Relaxed structures from a DFT study of Si on Ge's site at the intrinsic stacking fault on (111) in Ge (Fd-3m)

They can include metastable forms, forms that only their symmetry keeps from distorting, and reference structures, such as a clean host or a free molecule. Many lattices were held, and may come from another functional. Learned potentials proposed many of the starting structures, and made any amorphous part.

A periodic cell with the fault and a point defect at one site (191 Ge and 1 Si atoms), relaxed in r2SCAN:
192
Lattice="12.0491 -6.9566 0 0 13.9131 0 0 0 26.2725" pbc="T T T"
Ge 6.026 -3.48 2.44
Ge 10.041 -3.479 2.44
Ge 0 -0.001 2.439
Ge 4.016 -0.001 2.44
Ge 8.032 -0.001 2.44
Ge 2.008 3.478 2.441
Ge 6.023 3.477 2.442
Ge 10.041 3.478 2.441
Ge 0 6.958 2.442
Ge 4.016 6.956 2.44
Ge 8.033 6.956 2.44
Ge 2.008 10.434 2.44
Ge 8.035 -4.639 3.262
Ge 2.008 -1.16 3.26
Ge 6.025 -1.16 3.259
Ge 10.041 -1.159 3.26
Ge 0 2.318 3.26
Ge 4.015 2.317 3.263
Ge 8.033 2.318 3.26
Ge 2.008 5.797 3.26
Ge 6.025 5.797 3.26
Ge 10.041 5.797 3.26
Ge 0 9.277 3.263
Ge 4.017 9.275 3.259
Ge 8.036 -4.64 5.724
Ge 2.008 -1.16 5.72
Ge 6.025 -1.16 5.719
Ge 10.041 -1.159 5.72
Ge 0 2.318 5.72
Ge 4.013 2.317 5.724
Ge 8.032 2.318 5.72
Ge 2.008 5.797 5.72
Ge 6.024 5.796 5.72
Ge 10.041 5.796 5.72
Ge 0 9.278 5.724
Ge 4.017 9.275 5.719
Ge 10.045 -5.8 6.545
Ge 4.017 -2.319 6.538
Ge 8.034 -2.32 6.538
Ge 2.005 1.157 6.545
Ge 6.024 1.158 6.539
Ge 10.041 1.16 6.539
Ge 0 4.637 6.538
Ge 4.016 4.637 6.539
Ge 8.033 4.637 6.538
Ge 2.009 8.117 6.538
Ge 6.025 8.115 6.538
Ge 0.001 11.598 6.545
Ge 8.033 -2.32 8.995
Ge 2.002 1.155 9.004
Ge 6.023 1.159 8.996
Ge 10.039 1.159 8.996
Ge -0.001 4.637 8.996
Ge 4.014 4.637 8.997
Ge 8.032 4.637 8.995
Ge 2.007 8.115 8.996
Ge 6.024 8.114 8.995
Ge 10.046 8.111 9.004
Ge -0.001 11.6 9.005
Ge 4.015 11.593 8.995
Ge 6.025 -3.479 9.817
Ge 10.041 -3.48 9.818
Ge 4.016 -0.001 9.818
Ge 8.032 -0.001 9.819
Ge 2.007 3.477 9.819
Ge 6.024 3.478 9.818
Ge 10.041 3.478 9.818
Ge -0.001 6.956 9.817
Ge 4.016 6.957 9.819
Ge 8.033 6.956 9.818
Ge 2.008 10.435 9.818
Ge 0 0 9.862
Ge 6.027 -3.479 12.293
Ge 10.048 -3.487 12.293
Si 0 0 12.298
Ge 4.008 -0.002 12.294
Ge 8.034 0 12.295
Ge 2.003 3.47 12.295
Ge 6.023 3.477 12.294
Ge 10.046 3.487 12.293
Ge 0 6.959 12.293
Ge 4.018 6.957 12.295
Ge 8.044 6.955 12.293
Ge 2.004 10.444 12.294
Ge 10.074 -5.817 13.106
Ge 8.038 -2.324 13.119
Ge 1.975 1.14 13.106
Ge 6.018 1.157 13.119
Ge 10.042 1.165 13.119
Ge -0.001 4.639 13.118
Ge 4.011 4.633 13.119
Ge 8.031 4.636 13.118
Ge 2.007 8.121 13.119
Ge 6.032 8.114 13.119
Ge 0 11.631 13.106
Ge 4.017 11.592 13.118
Ge 10.049 -5.801 15.587
Ge 4.018 -2.32 15.594
Ge 8.035 -2.32 15.595
Ge 2.004 1.157 15.586
Ge 6.024 1.16 15.595
Ge 10.042 1.161 15.595
Ge 0.001 4.639 15.594
Ge 4.016 4.637 15.595
Ge 8.033 4.637 15.594
Ge 2.009 8.117 15.595
Ge 6.027 8.115 15.595
Ge 0.001 11.6 15.587
Ge 6.027 -3.478 16.417
Ge 10.044 -3.481 16.413
Ge 0.003 0 16.424
Ge 4.015 0 16.413
Ge 8.034 0 16.417
Ge 2.009 3.476 16.414
Ge 6.026 3.479 16.418
Ge 10.045 3.481 16.414
Ge 0.001 6.958 16.417
Ge 4.018 6.958 16.417
Ge 8.039 6.957 16.413
Ge 2.008 10.438 16.414
Ge 6.025 -3.478 18.874
Ge 10.042 -3.48 18.872
Ge 0.001 0 18.879
Ge 4.016 0.001 18.872
Ge 8.034 0 18.874
Ge 2.009 3.477 18.873
Ge 6.026 3.478 18.875
Ge 10.043 3.479 18.872
Ge 0.001 6.956 18.875
Ge 4.017 6.956 18.874
Ge 8.035 6.957 18.872
Ge 2.008 10.436 18.872
Ge 8.035 -4.638 19.692
Ge 2.01 -1.16 19.695
Ge 6.025 -1.159 19.692
Ge 10.042 -1.161 19.692
Ge 0.002 2.319 19.695
Ge 4.018 2.319 19.694
Ge 8.035 2.32 19.693
Ge 2.01 5.796 19.693
Ge 6.027 5.798 19.692
Ge 10.042 5.797 19.694
Ge 0.002 9.276 19.693
Ge 4.017 9.276 19.692
Ge 8.033 -4.638 22.152
Ge 2.009 -1.16 22.154
Ge 6.025 -1.159 22.152
Ge 10.042 -1.16 22.153
Ge 0 2.32 22.154
Ge 4.017 2.318 22.154
Ge 8.034 2.319 22.153
Ge 2.009 5.796 22.153
Ge 6.026 5.797 22.153
Ge 10.041 5.796 22.154
Ge 0.001 9.275 22.153
Ge 4.016 9.275 22.152
Ge 10.042 -5.797 22.973
Ge 4.018 -2.319 22.974
Ge 8.034 -2.319 22.972
Ge 2.009 1.159 22.973
Ge 6.026 1.16 22.973
Ge 10.042 1.159 22.973
Ge 0.001 4.638 22.975
Ge 4.018 4.638 22.973
Ge 8.034 4.637 22.974
Ge 2.009 8.116 22.973
Ge 6.026 8.116 22.972
Ge 0.001 11.594 22.973
Ge 10.04 -5.797 25.432
Ge 4.017 -2.32 25.434
Ge 8.033 -2.319 25.432
Ge 2.008 1.159 25.433
Ge 6.024 1.159 25.433
Ge 10.041 1.159 25.433
Ge 0 4.638 25.435
Ge 4.016 4.637 25.433
Ge 8.032 4.637 25.434
Ge 2.008 8.115 25.433
Ge 6.024 8.115 25.432
Ge 0 11.594 25.432
Ge 6.026 -3.479 26.253
Ge 10.041 -3.478 26.253
Ge 0 0 26.252
Ge 4.016 0 26.253
Ge 8.033 0 26.253
Ge 2.008 3.478 26.253
Ge 6.024 3.477 26.255
Ge 10.041 3.478 26.253
Ge 0.001 6.958 26.254
Ge 4.017 6.956 26.253
Ge 8.033 6.956 26.253
Ge 2.009 10.435 26.252

A periodic cell with the fault and a point defect at one site (191 Ge and 1 Si atoms), relaxed in r2SCAN:
192
Lattice="12.0491 -6.9566 0 0 13.9131 0 0 0 26.2725" pbc="T T T"
Ge 6.027 -3.48 2.443
Ge 10.041 -3.478 2.441
Ge 0 0 2.44
Ge 4.017 -0.001 2.441
Ge 8.033 0 2.439
Ge 2.008 3.478 2.441
Ge 6.022 3.477 2.443
Ge 10.041 3.478 2.441
Ge 0 6.959 2.442
Ge 4.017 6.956 2.44
Ge 8.033 6.956 2.441
Ge 2.009 10.435 2.441
Ge 8.036 -4.639 3.265
Ge 2.009 -1.159 3.26
Ge 6.026 -1.16 3.26
Ge 10.042 -1.158 3.26
Ge 0 2.319 3.26
Ge 4.014 2.317 3.264
Ge 8.033 2.319 3.26
Ge 2.009 5.798 3.26
Ge 6.025 5.797 3.26
Ge 10.041 5.797 3.26
Ge 0.001 9.279 3.264
Ge 4.018 9.275 3.26
Ge 8.037 -4.64 5.726
Ge 2.008 -1.159 5.719
Ge 6.025 -1.161 5.72
Ge 10.042 -1.159 5.72
Ge 0 2.318 5.719
Ge 4.012 2.316 5.726
Ge 8.032 2.319 5.72
Ge 2.008 5.798 5.72
Ge 6.024 5.796 5.72
Ge 10.041 5.797 5.719
Ge 0 9.28 5.726
Ge 4.017 9.275 5.72
Ge 10.047 -5.8 6.547
Ge 4.017 -2.318 6.538
Ge 8.035 -2.319 6.539
Ge 2.003 1.156 6.546
Ge 6.024 1.159 6.539
Ge 10.041 1.161 6.538
Ge 0.001 4.638 6.538
Ge 4.016 4.638 6.539
Ge 8.034 4.638 6.538
Ge 2.009 8.117 6.539
Ge 6.026 8.115 6.539
Ge 0 11.601 6.547
Ge 10.074 -5.818 9.009
Ge 8.037 -2.324 8.996
Ge 1.974 1.139 9.008
Ge 6.017 1.156 8.996
Ge 10.042 1.166 8.996
Ge -0.001 4.638 8.995
Ge 4.01 4.632 8.996
Ge 8.031 4.636 8.995
Ge 2.006 8.122 8.996
Ge 6.03 8.113 8.996
Ge -0.001 11.633 9.009
Ge 4.016 11.593 8.995
Ge 6.026 -3.479 9.817
Ge 10.047 -3.487 9.818
Si 0 0 9.817
Ge 4.006 -0.002 9.817
Ge 8.033 0 9.817
Ge 2.002 3.469 9.817
Ge 6.023 3.477 9.817
Ge 10.045 3.488 9.817
Ge 0 6.958 9.817
Ge 4.016 6.956 9.817
Ge 8.043 6.955 9.817
Ge 2.004 10.444 9.818
Ge 6.025 -3.478 12.293
Ge 10.042 -3.478 12.293
Ge 0.001 0 12.252
Ge 4.017 0 12.293
Ge 8.033 0 12.293
Ge 2.008 3.478 12.293
Ge 6.025 3.478 12.294
Ge 10.042 3.479 12.293
Ge 0.001 6.957 12.293
Ge 4.017 6.956 12.293
Ge 8.034 6.957 12.293
Ge 2.009 10.435 12.293
Ge 10.045 -5.8 13.111
Ge 4.016 -2.319 13.12
Ge 8.033 -2.319 13.119
Ge 2.003 1.156 13.111
Ge 6.024 1.159 13.119
Ge 10.041 1.159 13.119
Ge 0 4.637 13.119
Ge 4.016 4.637 13.119
Ge 8.033 4.637 13.119
Ge 2.008 8.116 13.119
Ge 6.024 8.115 13.119
Ge 0 11.6 13.111
Ge 10.045 -5.799 15.589
Ge 4.017 -2.319 15.595
Ge 8.034 -2.319 15.595
Ge 2.005 1.157 15.589
Ge 6.025 1.159 15.595
Ge 10.042 1.16 15.595
Ge 0 4.638 15.595
Ge 4.016 4.637 15.595
Ge 8.033 4.638 15.595
Ge 2.009 8.117 15.595
Ge 6.026 8.116 15.595
Ge 0.001 11.598 15.589
Ge 6.026 -3.478 16.418
Ge 10.043 -3.48 16.416
Ge 0.001 0 16.419
Ge 4.016 0.001 16.416
Ge 8.034 0 16.418
Ge 2.009 3.477 16.415
Ge 6.026 3.478 16.418
Ge 10.044 3.48 16.415
Ge 0.002 6.957 16.417
Ge 4.018 6.957 16.418
Ge 8.036 6.957 16.416
Ge 2.008 10.437 16.416
Ge 6.025 -3.479 18.875
Ge 10.041 -3.48 18.874
Ge 0 0 18.877
Ge 4.015 0 18.874
Ge 8.033 -0.001 18.875
Ge 2.008 3.477 18.874
Ge 6.025 3.478 18.875
Ge 10.042 3.479 18.874
Ge 0 6.956 18.875
Ge 4.016 6.956 18.876
Ge 8.034 6.957 18.874
Ge 2.007 10.435 18.874
Ge 8.033 -4.638 19.694
Ge 2.009 -1.16 19.695
Ge 6.024 -1.159 19.693
Ge 10.042 -1.16 19.693
Ge 0.001 2.319 19.695
Ge 4.017 2.319 19.694
Ge 8.034 2.319 19.693
Ge 2.009 5.796 19.693
Ge 6.026 5.797 19.693
Ge 10.041 5.797 19.695
Ge 0 9.275 19.694
Ge 4.016 9.276 19.693
Ge 8.033 -4.638 22.154
Ge 2.009 -1.16 22.155
Ge 6.024 -1.16 22.154
Ge 10.041 -1.16 22.153
Ge 0 2.319 22.155
Ge 4.017 2.319 22.154
Ge 8.033 2.319 22.153
Ge 2.008 5.796 22.153
Ge 6.025 5.797 22.154
Ge 10.041 5.797 22.155
Ge 0 9.275 22.154
Ge 4.016 9.275 22.154
Ge 10.042 -5.797 22.974
Ge 4.018 -2.319 22.975
Ge 8.033 -2.319 22.973
Ge 2.009 1.16 22.974
Ge 6.026 1.16 22.973
Ge 10.042 1.159 22.973
Ge 0.001 4.638 22.975
Ge 4.017 4.638 22.973
Ge 8.033 4.637 22.975
Ge 2.009 8.116 22.973
Ge 6.025 8.116 22.973
Ge 0.001 11.594 22.974
Ge 10.041 -5.797 25.434
Ge 4.017 -2.319 25.435
Ge 8.033 -2.319 25.433
Ge 2.009 1.159 25.434
Ge 6.025 1.159 25.433
Ge 10.041 1.159 25.433
Ge 0 4.638 25.435
Ge 4.017 4.638 25.433
Ge 8.032 4.637 25.435
Ge 2.009 8.116 25.433
Ge 6.025 8.116 25.433
Ge 0 11.594 25.434
Ge 6.027 -3.479 26.255
Ge 10.042 -3.478 26.253
Ge 0.001 0 26.253
Ge 4.018 0 26.253
Ge 8.034 0 26.252
Ge 2.009 3.479 26.253
Ge 6.024 3.478 26.254
Ge 10.042 3.478 26.253
Ge 0.001 6.958 26.254
Ge 4.017 6.957 26.253
Ge 8.033 6.957 26.253
Ge 2.009 10.435 26.254

A periodic cell with the fault and a point defect at one site (191 Ge and 1 Si atoms), relaxed in r2SCAN:
192
Lattice="12.0491 -6.9566 0 0 13.9131 0 0 0 26.2725" pbc="T T T"
Ge 6.025 -3.479 2.44
Ge 10.043 -3.48 2.445
Ge 0 0 2.441
Ge 4.016 0 2.441
Ge 8.032 0 2.441
Ge 2.008 3.478 2.441
Ge 6.021 3.476 2.445
Ge 10.04 3.478 2.44
Ge 0 6.957 2.44
Ge 4.016 6.957 2.44
Ge 8.032 6.956 2.44
Ge 2.008 10.438 2.445
Ge 8.033 -4.638 3.26
Ge 2.008 -1.155 3.266
Ge 6.024 -1.159 3.26
Ge 10.041 -1.159 3.26
Ge 0.004 2.317 3.267
Ge 4.012 2.317 3.267
Ge 8.033 2.319 3.261
Ge 2.008 5.797 3.26
Ge 6.024 5.797 3.26
Ge 10.041 5.798 3.26
Ge 0 9.276 3.26
Ge 4.017 9.276 3.26
Ge 8.033 -4.638 5.72
Ge 2.008 -1.152 5.728
Ge 6.024 -1.159 5.72
Ge 10.041 -1.159 5.72
Ge 0.007 2.315 5.729
Ge 4.011 2.315 5.728
Ge 8.032 2.319 5.72
Ge 2.008 5.796 5.719
Ge 6.024 5.797 5.72
Ge 10.042 5.798 5.719
Ge 0 9.276 5.719
Ge 4.016 9.275 5.72
Ge 10.042 -5.796 6.538
Ge 4.016 -2.318 6.538
Ge 8.033 -2.318 6.538
Ge 6.024 1.16 6.539
Ge 10.041 1.16 6.539
Ge 0 4.637 6.538
Ge 4.017 4.637 6.539
Ge 8.034 4.639 6.538
Ge 2.009 8.115 6.537
Ge 6.025 8.116 6.539
Ge 0.002 11.595 6.538
Ge 2.009 1.159 6.582
Ge 10.05 -5.797 8.995
Ge 4.011 -2.311 8.995
Ge 8.03 -2.318 8.995
Si 2.007 1.159 8.998
Ge 6.015 1.159 8.996
Ge 10.04 1.159 8.996
Ge 0.004 4.629 8.995
Ge 4.011 4.629 8.995
Ge 8.034 4.638 8.995
Ge 2.007 8.114 8.994
Ge 6.024 8.115 8.996
Ge 0.005 11.602 8.995
Ge 6.02 -3.475 9.817
Ge 10.04 -3.478 9.815
Ge 0.032 0.019 9.803
Ge 3.984 0.019 9.803
Ge 8.027 0.001 9.817
Ge 2.008 3.441 9.804
Ge 6.026 3.479 9.816
Ge 10.045 3.483 9.817
Ge 0.001 6.951 9.817
Ge 4.014 6.951 9.817
Ge 8.039 6.958 9.817
Ge 2.008 10.434 9.815
Ge 6.025 -3.478 12.293
Ge 10.041 -3.477 12.291
Ge 0.007 0.004 12.284
Ge 4.011 0.003 12.284
Ge 8.033 0 12.293
Ge 2.008 3.472 12.285
Ge 6.026 3.479 12.292
Ge 10.042 3.48 12.293
Ge 0 6.957 12.293
Ge 4.016 6.956 12.293
Ge 8.035 6.957 12.293
Ge 2.009 10.435 12.291
Ge 10.044 -5.798 13.114
Ge 4.015 -2.316 13.114
Ge 8.032 -2.319 13.119
Ge 2.009 1.16 13.125
Ge 6.021 1.158 13.115
Ge 10.04 1.16 13.118
Ge 0.002 4.636 13.115
Ge 4.014 4.635 13.115
Ge 8.033 4.638 13.12
Ge 2.008 8.116 13.119
Ge 6.024 8.115 13.118
Ge 0.001 11.598 13.114
Ge 10.043 -5.797 15.592
Ge 4.017 -2.317 15.592
Ge 8.034 -2.318 15.595
Ge 2.01 1.16 15.599
Ge 6.024 1.159 15.592
Ge 10.041 1.16 15.595
Ge 0.002 4.637 15.592
Ge 4.016 4.637 15.592
Ge 8.034 4.638 15.596
Ge 2.009 8.117 15.595
Ge 6.025 8.116 15.595
Ge 0.001 11.596 15.592
Ge 6.025 -3.477 16.417
Ge 10.043 -3.478 16.416
Ge 0.002 0.001 16.418
Ge 4.018 0.001 16.419
Ge 8.033 0.001 16.417
Ge 2.01 3.48 16.419
Ge 6.025 3.479 16.416
Ge 10.044 3.48 16.417
Ge 0.001 6.957 16.417
Ge 4.018 6.957 16.417
Ge 8.035 6.958 16.417
Ge 2.01 10.437 16.416
Ge 6.025 -3.478 18.875
Ge 10.041 -3.478 18.874
Ge -0.001 0 18.875
Ge 4.017 0 18.876
Ge 8.033 0 18.875
Ge 2.009 3.479 18.876
Ge 6.025 3.478 18.874
Ge 10.041 3.478 18.875
Ge 0.001 6.956 18.875
Ge 4.017 6.956 18.875
Ge 8.033 6.957 18.875
Ge 2.008 10.435 18.874
Ge 8.034 -4.637 19.693
Ge 2.009 -1.159 19.694
Ge 6.026 -1.159 19.696
Ge 10.042 -1.159 19.693
Ge 0.001 2.319 19.694
Ge 4.017 2.319 19.694
Ge 8.034 2.319 19.694
Ge 2.009 5.798 19.695
Ge 6.025 5.797 19.694
Ge 10.041 5.797 19.695
Ge 0.001 9.276 19.694
Ge 4.017 9.276 19.694
Ge 8.033 -4.638 22.154
Ge 2.008 -1.16 22.154
Ge 6.025 -1.16 22.156
Ge 10.041 -1.16 22.154
Ge 0 2.319 22.154
Ge 4.016 2.319 22.155
Ge 8.032 2.319 22.155
Ge 2.008 5.798 22.156
Ge 6.024 5.797 22.154
Ge 10.04 5.797 22.155
Ge 0 9.276 22.154
Ge 4.016 9.276 22.154
Ge 10.041 -5.797 22.974
Ge 4.017 -2.318 22.974
Ge 8.034 -2.319 22.975
Ge 2.008 1.16 22.973
Ge 6.025 1.16 22.975
Ge 10.042 1.16 22.974
Ge 0.001 4.638 22.974
Ge 4.017 4.638 22.974
Ge 8.032 4.638 22.975
Ge 2.009 8.118 22.975
Ge 6.025 8.116 22.974
Ge 0 11.595 22.974
Ge 10.04 -5.797 25.434
Ge 4.016 -2.319 25.434
Ge 8.034 -2.32 25.435
Ge 2.008 1.159 25.433
Ge 6.024 1.159 25.435
Ge 10.04 1.159 25.434
Ge -0.001 4.637 25.434
Ge 4.016 4.637 25.434
Ge 8.031 4.637 25.435
Ge 2.008 8.118 25.435
Ge 6.024 8.116 25.433
Ge -0.001 11.594 25.434
Ge 6.025 -3.478 26.253
Ge 10.043 -3.479 26.256
Ge 0 0 26.253
Ge 4.016 0 26.254
Ge 8.033 0 26.254
Ge 2.008 3.478 26.253
Ge 6.023 3.478 26.257
Ge 10.041 3.478 26.253
Ge 0 6.957 26.253
Ge 4.016 6.957 26.253
Ge 8.032 6.956 26.253
Ge 2.008 10.437 26.256

A periodic cell with the fault and a point defect at one site (191 Ge and 1 Si atoms), relaxed in r2SCAN:
192
Lattice="12.0491 -6.9566 0 0 13.9131 0 0 0 26.2725" pbc="T T T"
Ge 0.001 0.001 0.023
Ge 6.024 -3.477 2.44
Ge 10.045 -3.486 2.439
Si -0.001 0.001 2.441
Ge 4.006 0.002 2.439
Ge 8.032 0.001 2.44
Ge 2.003 3.471 2.439
Ge 6.025 3.481 2.44
Ge 10.045 3.487 2.439
Ge -0.001 6.956 2.439
Ge 4.016 6.958 2.44
Ge 8.042 6.958 2.439
Ge 2.003 10.443 2.439
Ge 1.976 -1.14 3.243
Ge 0 2.281 3.243
Ge 10.073 5.817 3.245
Ge 8.033 -4.636 3.257
Ge 6.019 -1.157 3.258
Ge 10.042 -1.164 3.258
Ge 4.017 2.321 3.257
Ge 8.037 2.324 3.258
Ge 2.007 5.793 3.258
Ge 6.03 5.801 3.258
Ge 0 9.276 3.257
Ge 4.012 9.281 3.258
Ge 8.032 -4.637 5.717
Ge 2.001 -1.155 5.708
Ge 6.023 -1.158 5.717
Ge 10.04 -1.159 5.717
Ge -0.001 2.313 5.708
Ge 4.016 2.319 5.717
Ge 8.033 2.32 5.717
Ge 2.008 5.797 5.717
Ge 6.025 5.798 5.718
Ge 10.046 5.802 5.709
Ge 0 9.277 5.717
Ge 4.014 9.277 5.717
Ge 10.041 -5.795 6.536
Ge 4.011 -2.315 6.529
Ge 8.032 -2.318 6.536
Ge 2.007 1.161 6.536
Ge 6.025 1.161 6.536
Ge 10.042 1.16 6.536
Ge 0 4.634 6.53
Ge 4.017 4.638 6.536
Ge 8.037 4.642 6.53
Ge 2.007 8.117 6.536
Ge 6.024 8.118 6.536
Ge 0 11.597 6.536
Ge 10.04 -5.797 8.993
Ge 4.012 -2.317 8.989
Ge 8.031 -2.319 8.994
Ge 2.007 1.16 8.993
Ge 6.024 1.159 8.994
Ge 10.04 1.16 8.994
Ge -0.001 4.635 8.989
Ge 4.016 4.638 8.994
Ge 8.034 4.639 8.989
Ge 2.007 8.116 8.994
Ge 6.023 8.116 8.994
Ge -0.001 11.594 8.994
Ge 6.022 -3.477 9.814
Ge 10.041 -3.478 9.816
Ge 0 0.001 9.816
Ge 4.016 0.001 9.816
Ge 8.033 0.001 9.817
Ge 2.008 3.478 9.816
Ge 6.026 3.48 9.814
Ge 10.041 3.479 9.816
Ge -0.001 6.955 9.814
Ge 4.016 6.957 9.817
Ge 8.032 6.957 9.816
Ge 2.007 10.436 9.816
Ge 6.025 -3.477 12.292
Ge 10.042 -3.477 12.292
Ge 0.001 0.001 12.292
Ge 4.017 0 12.293
Ge 8.033 0.001 12.293
Ge 2.008 3.479 12.292
Ge 6.025 3.479 12.292
Ge 10.041 3.48 12.293
Ge 0.001 6.958 12.292
Ge 4.017 6.958 12.293
Ge 8.033 6.957 12.293
Ge 2.009 10.436 12.293
Ge 10.04 -5.797 13.119
Ge 4.016 -2.319 13.121
Ge 8.032 -2.319 13.119
Ge 2.008 1.16 13.119
Ge 6.024 1.16 13.119
Ge 10.041 1.16 13.119
Ge 0 4.639 13.119
Ge 4.016 4.638 13.119
Ge 8.032 4.638 13.12
Ge 2.007 8.117 13.119
Ge 6.024 8.116 13.119
Ge -0.001 11.595 13.119
Ge 10.041 -5.796 15.595
Ge 4.017 -2.318 15.598
Ge 8.033 -2.318 15.596
Ge 2.009 1.161 15.595
Ge 6.025 1.161 15.596
Ge 10.041 1.161 15.596
Ge 0.001 4.64 15.596
Ge 4.017 4.639 15.596
Ge 8.033 4.639 15.597
Ge 2.009 8.117 15.596
Ge 6.025 8.117 15.596
Ge 0.001 11.595 15.596
Ge 6.027 -3.477 16.42
Ge 10.043 -3.477 16.419
Ge 0.001 0.002 16.418
Ge 4.018 0.002 16.42
Ge 8.034 0.002 16.419
Ge 2.009 3.48 16.419
Ge 6.025 3.479 16.42
Ge 10.042 3.48 16.419
Ge 0.001 6.959 16.419
Ge 4.018 6.958 16.419
Ge 8.034 6.958 16.419
Ge 2.009 10.436 16.42
Ge 6.026 -3.478 18.878
Ge 10.041 -3.477 18.876
Ge 0 0.001 18.876
Ge 4.016 0.001 18.877
Ge 8.033 0.001 18.876
Ge 2.008 3.479 18.877
Ge 6.023 3.478 18.878
Ge 10.041 3.479 18.877
Ge 0 6.959 18.877
Ge 4.016 6.958 18.877
Ge 8.033 6.957 18.877
Ge 2.008 10.436 18.877
Ge 8.035 -4.637 19.698
Ge 2.008 -1.158 19.696
Ge 6.025 -1.158 19.696
Ge 10.042 -1.158 19.695
Ge 0.001 2.32 19.695
Ge 4.015 2.319 19.698
Ge 8.033 2.32 19.695
Ge 2.009 5.798 19.695
Ge 6.025 5.798 19.695
Ge 10.042 5.799 19.696
Ge 0 9.279 19.698
Ge 4.017 9.276 19.696
Ge 8.035 -4.639 22.16
Ge 2.008 -1.158 22.156
Ge 6.025 -1.159 22.156
Ge 10.041 -1.158 22.155
Ge 0 2.32 22.156
Ge 4.014 2.317 22.16
Ge 8.033 2.319 22.155
Ge 2.008 5.798 22.155
Ge 6.024 5.797 22.155
Ge 10.041 5.798 22.156
Ge 0 9.28 22.16
Ge 4.017 9.276 22.156
Ge 10.045 -5.798 22.981
Ge 4.017 -2.318 22.975
Ge 8.034 -2.318 22.975
Ge 2.005 1.159 22.981
Ge 6.025 1.16 22.975
Ge 10.042 1.161 22.975
Ge 0.001 4.639 22.974
Ge 4.016 4.638 22.975
Ge 8.033 4.638 22.975
Ge 2.009 8.117 22.975
Ge 6.025 8.116 22.975
Ge 0 11.6 22.981
Ge 10.046 -5.8 25.443
Ge 4.015 -2.318 25.434
Ge 8.032 -2.318 25.434
Ge 2.002 1.157 25.442
Ge 6.024 1.16 25.434
Ge 10.041 1.16 25.434
Ge 0 4.637 25.434
Ge 4.016 4.638 25.434
Ge 8.034 4.639 25.434
Ge 2.008 8.116 25.434
Ge 6.024 8.117 25.434
Ge 0 11.601 25.443
Ge 6.024 -3.477 26.253
Ge 10.041 -3.478 26.253
Ge 4.016 0.002 26.253
Ge 8.033 0.001 26.253
Ge 2.009 3.479 26.253
Ge 6.026 3.48 26.253
Ge 10.042 3.479 26.253
Ge 0 6.957 26.253
Ge 4.016 6.957 26.253
Ge 8.033 6.958 26.253
Ge 2.008 10.436 26.253
